Relaxed surfaces of YCo2P2 (I4/mmm)

Miller indices refer to the conventional cell with roughly a = 3.8 Å, c = 9.4 Å. A slab's termination, or an adsorbate's site, needn't be the most stable one. Unless it was free, the lattice is the bulk crystal's, which may come from another functional.

A (001) slab (8 Co, 8 P and 4 Y atoms, net moment 0.6 μB), relaxed in r2SCAN with the first 10 atoms held:
20
Lattice="3.8363 0 0 0 3.8363 0 0 0 32.761" pbc="T T F"
Y 0 0 12.316
P 1.918 1.918 13.522
Co 1.918 0 14.648
Co 0 1.918 14.648
P 0 0 15.779
Y 1.918 1.918 16.982
P 0 0 18.186
Co 1.918 0 19.317
Co 0 1.918 19.317
P 1.918 1.918 20.443
Y 1.918 1.918 7.866
P 0 0 8.76
Co 1.918 0 9.988
Co 0 1.918 9.988
P 1.918 1.918 11.127
Y 0 0 21.621
P 1.918 1.918 22.892
Co 1.918 0 23.975
Co 0 1.918 23.975
P 0 0 25.026

A (001) slab (16 Co, 16 P and 8 Y atoms), relaxed in r2SCAN:
40
Lattice="3.8363 0 0 0 7.6727 0 0 0 33.965" pbc="T T F"
Y 1.918 1.918 7.888
P 0 0.038 8.787
P 0 3.799 8.787
Co 0 5.755 9.929
Co 1.918 3.84 9.959
Co 1.918 7.669 9.959
Co 0 1.918 10.054
P 1.918 5.755 11.041
P 1.918 1.918 11.104
Y 0 3.847 12.311
Y 0 7.662 12.311
P 1.918 1.918 13.533
P 1.918 5.755 13.516
Co 0 1.918 14.642
Co 1.918 3.84 14.648
Co 0 5.755 14.648
Co 1.918 7.669 14.648
P 0 3.838 15.773
P 0 7.671 15.773
Y 1.918 1.918 16.98
Y 1.918 5.755 16.985
P 0 0.001 18.192
P 0 3.835 18.192
Co 1.918 0.004 19.317
Co 0 1.918 19.317
Co 1.918 3.833 19.317
Co 0 5.755 19.323
P 1.918 1.918 20.449
P 1.918 5.755 20.432
Y 0 0.01 21.654
Y 0 3.826 21.654
P 1.918 1.918 22.924
P 1.918 5.755 22.861
Co 0 5.755 23.911
Co 1.918 0.004 24.006
Co 0 1.918 24.036
Co 1.918 3.832 24.006
P 0 3.874 25.178
P 0 7.635 25.178
Y 1.918 5.755 26.077

A (103) slab (40 Co, 40 P and 20 Y atoms), relaxed in r2SCAN:
100
Lattice="3.8363 0 0 0 29.6347 0 0 0 26.1755" pbc="T T F"
P 1.918 4.948 7.945
Co 1.918 7.147 7.91
P 0 12.358 7.94
Co 0 14.563 7.921
P 1.918 19.766 7.945
Co 1.918 21.964 7.91
P 0 27.175 7.94
Co 0 29.38 7.921
Y 0 2.886 8.278
Y 1.918 10.288 8.277
Y 0 17.703 8.278
Y 1.918 25.105 8.277
P 1.918 0.645 8.422
P 0 8.051 8.402
P 1.918 15.463 8.422
P 0 22.868 8.402
Co 0 5.781 8.803
Co 1.918 13.185 8.807
Co 0 20.598 8.803
Co 1.918 28.002 8.807
Co 1.918 4.375 10.102
Co 0 11.784 10.098
Co 1.918 19.192 10.102
Co 0 26.602 10.098
P 1.918 2.178 10.389
P 0 9.59 10.388
P 1.918 16.995 10.389
P 0 24.407 10.388
Y 1.918 7.321 10.69
Y 0 14.733 10.694
Y 1.918 22.138 10.69
Y 0 29.55 10.694
P 0 5.068 10.931
P 1.918 12.478 10.929
P 0 19.885 10.931
P 1.918 27.295 10.929
Co 0 2.853 11.251
Co 1.918 10.267 11.254
Co 0 17.671 11.251
Co 1.918 25.085 11.254
Co 1.918 1.39 12.482
Co 0 8.8 12.471
Co 1.918 16.208 12.482
Co 0 23.617 12.471
P 0 6.594 12.82
P 1.918 14.006 12.825
P 0 21.411 12.82
P 1.918 28.823 12.825
Y 1.918 4.347 13.088
Y 0 11.756 13.088
Y 1.918 19.165 13.088
Y 0 26.573 13.088
P 0 2.101 13.355
P 1.918 9.506 13.351
P 0 16.918 13.355
P 1.918 24.323 13.351
Co 1.918 7.304 13.693
Co 0 14.712 13.705
Co 1.918 22.122 13.693
Co 0 29.529 13.705
Co 0 5.841 14.924
Co 1.918 13.244 14.921
Co 0 20.659 14.924
Co 1.918 28.062 14.921
P 0 3.627 15.244
P 1.918 11.034 15.246
P 0 18.444 15.244
P 1.918 25.851 15.246
Y 1.918 1.374 15.486
Y 0 8.779 15.481
Y 1.918 16.191 15.486
Y 0 23.596 15.481
P 1.918 6.516 15.787
P 0 13.922 15.787
P 1.918 21.334 15.787
P 0 28.74 15.787
Co 1.918 4.32 16.073
Co 0 11.727 16.077
Co 1.918 19.137 16.073
Co 0 26.545 16.077
Co 0 2.913 17.372
Co 1.918 10.327 17.369
Co 0 17.731 17.372
Co 1.918 25.144 17.369
P 0 0.644 17.773
P 1.918 8.049 17.754
P 0 15.461 17.773
P 1.918 22.867 17.754
Y 0 5.808 17.898
Y 1.918 13.224 17.899
Y 0 20.626 17.898
Y 1.918 28.041 17.899
P 1.918 3.746 18.23
P 0 11.154 18.236
P 1.918 18.563 18.23
P 0 25.971 18.236
Co 1.918 1.548 18.265
Co 0 8.949 18.254
Co 1.918 16.365 18.265
Co 0 23.766 18.254

A (102) slab (32 Co, 32 P and 16 Y atoms), relaxed in r2SCAN:
80
Lattice="3.8363 0 0 0 24.1633 0 0 0 27.105" pbc="T T F"
P 1.918 11.899 7.739
P 1.918 23.981 7.739
Y 0 9.719 8.423
Y 0 21.801 8.423
Co 0 0.342 8.518
Co 0 12.424 8.518
Co 0 6.568 8.66
Co 0 18.65 8.66
P 1.918 7.534 8.965
P 1.918 19.616 8.965
P 0 4.422 9.1
P 0 16.503 9.1
Y 1.918 2.35 9.68
Y 1.918 14.432 9.68
Co 1.918 5.349 9.78
Co 1.918 17.43 9.78
Co 1.918 11.458 9.958
Co 1.918 23.539 9.958
P 0 0.234 10.634
P 1.918 9.357 10.616
P 0 12.315 10.634
P 1.918 21.438 10.616
Co 0 4.182 11.315
Y 0 7.216 11.345
Co 0 10.206 11.338
Co 0 16.264 11.315
Y 0 19.297 11.345
Co 0 22.288 11.338
P 1.918 5.037 11.989
P 1.918 17.119 11.989
P 0 2.108 12.076
P 0 14.189 12.076
Co 1.918 2.953 12.796
Co 1.918 9.015 12.818
Co 1.918 15.034 12.796
Co 1.918 21.096 12.818
Y 1.918 12.034 12.856
Y 1.918 24.116 12.856
P 0 9.883 13.541
P 0 21.965 13.541
P 1.918 6.931 13.566
P 1.918 19.013 13.566
Y 0 4.775 14.245
Y 0 16.857 14.245
Co 0 1.771 14.303
Co 0 7.796 14.299
Co 0 13.852 14.303
Co 0 19.877 14.299
P 1.918 2.613 15.018
P 1.918 14.695 15.018
P 0 11.764 15.11
P 0 23.845 15.11
Co 1.918 0.546 15.782
Co 1.918 6.591 15.76
Y 1.918 9.597 15.763
Co 1.918 12.628 15.782
Co 1.918 18.673 15.76
Y 1.918 21.679 15.763
P 1.918 4.485 16.471
P 0 7.438 16.489
P 1.918 16.567 16.471
P 0 19.52 16.489
Co 0 5.34 17.147
Co 0 17.421 17.147
Co 0 11.444 17.33
Co 0 23.525 17.33
Y 0 2.364 17.414
Y 0 14.445 17.414
P 1.918 0.297 17.995
P 1.918 12.378 17.995
P 0 9.275 18.142
P 0 21.356 18.142
Co 1.918 10.238 18.465
Co 1.918 22.319 18.465
Co 1.918 4.369 18.589
Co 1.918 16.45 18.589
Y 1.918 7.079 18.675
Y 1.918 19.161 18.675
P 0 4.907 19.363
P 0 16.989 19.363

A (101) slab (24 Co, 24 P and 12 Y atoms), relaxed in r2SCAN:
60
Lattice="3.8363 0 0 0 20.1805 0 0 0 25.0292" pbc="T T F"
P 1.918 0.705 7.639
P 0 5.744 7.638
P 1.918 10.795 7.639
P 0 15.835 7.638
Co 0 1.305 8.282
Co 1.918 6.354 8.276
Co 0 11.396 8.282
Co 1.918 16.444 8.276
Y 1.918 3.581 8.811
Y 0 8.624 8.809
Y 1.918 13.671 8.811
Y 0 18.714 8.809
Co 1.918 0.742 9.909
Co 0 5.789 9.907
Co 1.918 10.832 9.909
Co 0 15.879 9.907
P 0 1.761 10.335
P 1.918 6.803 10.331
P 0 11.852 10.335
P 1.918 16.894 10.331
P 0 3.986 11.173
P 1.918 9.032 11.172
P 0 14.076 11.173
P 1.918 19.123 11.172
Co 1.918 5.008 11.632
Co 0 10.05 11.627
Co 1.918 15.098 11.632
Co 0 20.14 11.627
Y 1.918 2.128 12.515
Y 0 7.173 12.515
Y 1.918 12.218 12.515
Y 0 17.263 12.515
Co 0 4.296 13.402
Co 1.918 9.338 13.398
Co 0 14.387 13.402
Co 1.918 19.429 13.398
P 0 0.27 13.857
P 1.918 5.314 13.857
P 0 10.36 13.857
P 1.918 15.404 13.857
P 0 2.494 14.694
P 1.918 7.543 14.698
P 0 12.585 14.694
P 1.918 17.633 14.698
Co 1.918 3.514 15.12
Co 0 8.557 15.122
Co 1.918 13.605 15.12
Co 0 18.648 15.122
Y 1.918 0.675 16.218
Y 0 5.722 16.22
Y 1.918 10.765 16.218
Y 0 15.812 16.22
Co 0 2.951 16.747
Co 0 13.041 16.747
Co 1.918 7.992 16.754
Co 1.918 18.082 16.754
P 1.918 3.551 17.39
P 0 8.602 17.391
P 1.918 13.641 17.39
P 0 18.692 17.391
